Relaxed structures from a DFT study of gaseous LaCl3(AsH3); name: (arsine)trichlorolanthanum

They can include metastable forms and fragments. An ion may have rearranged or come apart. Learned potentials proposed many of the starting structures.

The neutral form of LaCl3(AsH3) (1 As, 3 Cl, 3 H and 1 La atoms, singlet), relaxed in ωB97X-D3(BJ):
8
pbc="F F F"
La 0.651 -1.361 -1.137
Cl 2.902 -1.196 0.178
Cl 0.099 0.438 -2.951
Cl -1.303 -2.814 -0.191
As -0.389 0.829 0.709
H 0.258 2.182 0.66
H -1.813 1.269 0.533
H -0.405 0.654 2.2

The cation of LaCl3(AsH3) (1 As, 3 Cl, 3 H and 1 La atoms, charge +1, doublet), relaxed in ωB97X-D3(BJ):
8
pbc="F F F"
La 0.575 -1.636 -1.533
Cl 2.321 -0.868 0.207
Cl -0.148 0.708 -2.352
Cl -1.393 -2.033 0.096
As -0.235 0.66 0.614
H 0.643 1.864 0.513
H -1.638 1.136 0.433
H -0.125 0.17 2.02

The anion of LaCl3(AsH3) (1 As, 3 Cl, 3 H and 1 La atoms, charge -1, doublet), relaxed in ωB97X-D3(BJ):
8
pbc="F F F"
La -0.001 -1.545 -0.763
Cl 2.322 -1.205 0.559
Cl -0.68 0.319 -2.584
Cl -0.384 -4.066 -1.633
As -0.291 1.1 0.82
H 0.64 2.256 0.475
H -1.543 1.947 0.817
H -0.063 1.195 2.311

The neutral form of LaCl2(AsH3) (1 As, 2 Cl, 3 H and 1 La atoms, doublet), relaxed in ωB97X-D3(BJ):
7
pbc="F F F"
La -1.607 0.292 0.606
Cl -2.517 -2.033 1.427
Cl -2.419 2.788 0.778
As 1.119 -0.041 -0.523
H 2.435 0.415 0.075
H 1.599 0.099 -1.956
H 1.391 -1.52 -0.407

The cation of LaCl2(AsH3) (1 As, 2 Cl, 3 H and 1 La atoms, charge +1, singlet), relaxed in ωB97X-D3(BJ):
7
pbc="F F F"
La -2.155 0.275 0.032
Cl -1.611 -0.839 2.223
Cl -1.287 2.637 0.017
As 0.746 -0.442 -0.551
H 1.581 0.212 0.504
H 1.478 0.008 -1.777
H 1.248 -1.849 -0.448

The anion of LaCl2(AsH3) (1 As, 2 Cl, 3 H and 1 La atoms, charge -1, triplet), relaxed in ωB97X-D3(BJ):
7
pbc="F F F"
La -1.498 0.252 0.657
Cl -2.74 -2.069 1.172
Cl -2.789 2.605 0.637
As 1.243 0.099 -0.437
H 2.649 0.38 0.131
H 1.812 0.139 -1.872
H 1.323 -1.406 -0.288
